Relaxed structures: Fm-3m Li2Te(111) on Pnma SnSe(100)

2 cells of Li2Te(111) on 2 of SnSe(100), with [10-1] along [001]; the film is strained by +3.6% and +0.5% in the plane and −0.8% along its normal. The learned potential PET-MAD placed the film on the substrate, for up to three pairs of terminations. DFT then relaxed up to 6 Å on each side of the interface, with the rest of the substrate held and the rest of the film rigid, and the same atoms of each slab alone.

The interface (20 Li, 16 Se, 16 Sn and 10 Te atoms), relaxed in r2SCAN+rVV10:
62
Lattice="0 4.6081 0 -8.2244 0 0 0 0 53.76" pbc="T T F"
Sn -5.156 4.126 7.334
Sn -1.044 4.126 7.334
Se -7.212 2.27 7.639
Se -3.1 2.27 7.639
Se -5.158 4.575 10.036
Se -1.046 4.575 10.036
Sn -7.215 1.81 10.339
Sn -3.103 1.81 10.339
Sn -5.14 2.869 13.098
Sn -1.028 2.869 13.098
Se -7.196 0.089 13.434
Se -3.084 0.089 13.434
Se -5.14 2.393 15.823
Se -1.028 2.393 15.823
Sn -7.196 0.565 16.159
Sn -3.084 0.565 16.159
Sn -5.14 4.043 18.841
Sn -1.028 4.043 18.841
Se -7.196 2.216 19.177
Se -3.084 2.216 19.177
Se -5.14 4.519 21.566
Se -1.028 4.519 21.566
Sn -7.196 1.739 21.901
Sn -3.084 1.739 21.901
Sn -5.14 2.842 24.629
Sn -1.053 2.838 24.636
Se -7.199 0.071 24.823
Se -3.102 0.086 24.929
Se -5.176 2.349 27.426
Se -1.03 2.388 27.368
Sn -7.233 0.422 27.545
Sn -3.098 0.538 27.659
Li -5.426 1.913 30.15
Li -1.33 3.952 30.109
Te -2.721 1.744 31.018
Te -6.832 4.15 31.009
Li -8.219 1.795 31.936
Li -4.103 4.085 31.943
Li -2.741 1.769 33.825
Li -6.853 4.099 33.818
Te -0.013 1.789 34.735
Te -4.125 4.077 34.737
Li -5.51 1.781 35.65
Li -1.398 4.085 35.65
Li -0.016 1.779 37.525
Li -4.129 4.083 37.525
Te -5.504 1.78 38.445
Te -1.392 4.084 38.445
Li -2.769 1.781 39.364
Li -6.881 4.085 39.364
Li -5.499 1.779 41.24
Li -1.387 4.083 41.24
Te -2.762 1.78 42.159
Te -6.875 4.084 42.159
Li -0.038 1.78 43.072
Li -4.15 4.084 43.072
Li -2.76 1.782 44.936
Li -6.872 4.086 44.936
Te -0.025 1.782 45.873
Te -4.137 4.085 45.873
Li -5.52 1.784 46.491
Li -1.407 4.088 46.491

The strained slab of Fm-3m Li2Te(111) alone (20 Li and 10 Te atoms), relaxed in r2SCAN+rVV10:
30
Lattice="0 4.6081 0 -8.2244 0 0 0 0 30.24" pbc="T T F"
Li -5.48 1.765 7.104
Li -1.368 4.066 7.1
Te -2.754 1.764 7.702
Te -6.867 4.066 7.7
Li -0.014 1.763 8.638
Li -4.123 4.072 8.638
Li -2.762 1.768 10.497
Li -6.876 4.061 10.494
Te -0.024 1.764 11.416
Te -4.135 4.066 11.417
Li -5.524 1.765 12.299
Li -1.412 4.069 12.299
Li -0.03 1.763 14.175
Li -4.142 4.067 14.175
Te -5.517 1.765 15.094
Te -1.405 4.069 15.094
Li -2.783 1.765 16.014
Li -6.895 4.069 16.014
Li -5.513 1.763 17.889
Li -1.401 4.067 17.889
Te -2.776 1.765 18.809
Te -6.888 4.069 18.809
Li -0.052 1.765 19.722
Li -4.164 4.069 19.722
Li -2.774 1.767 21.585
Li -6.886 4.071 21.585
Te -0.038 1.766 22.522
Te -4.151 4.07 22.522
Li -5.533 1.768 23.14
Li -1.421 4.072 23.14
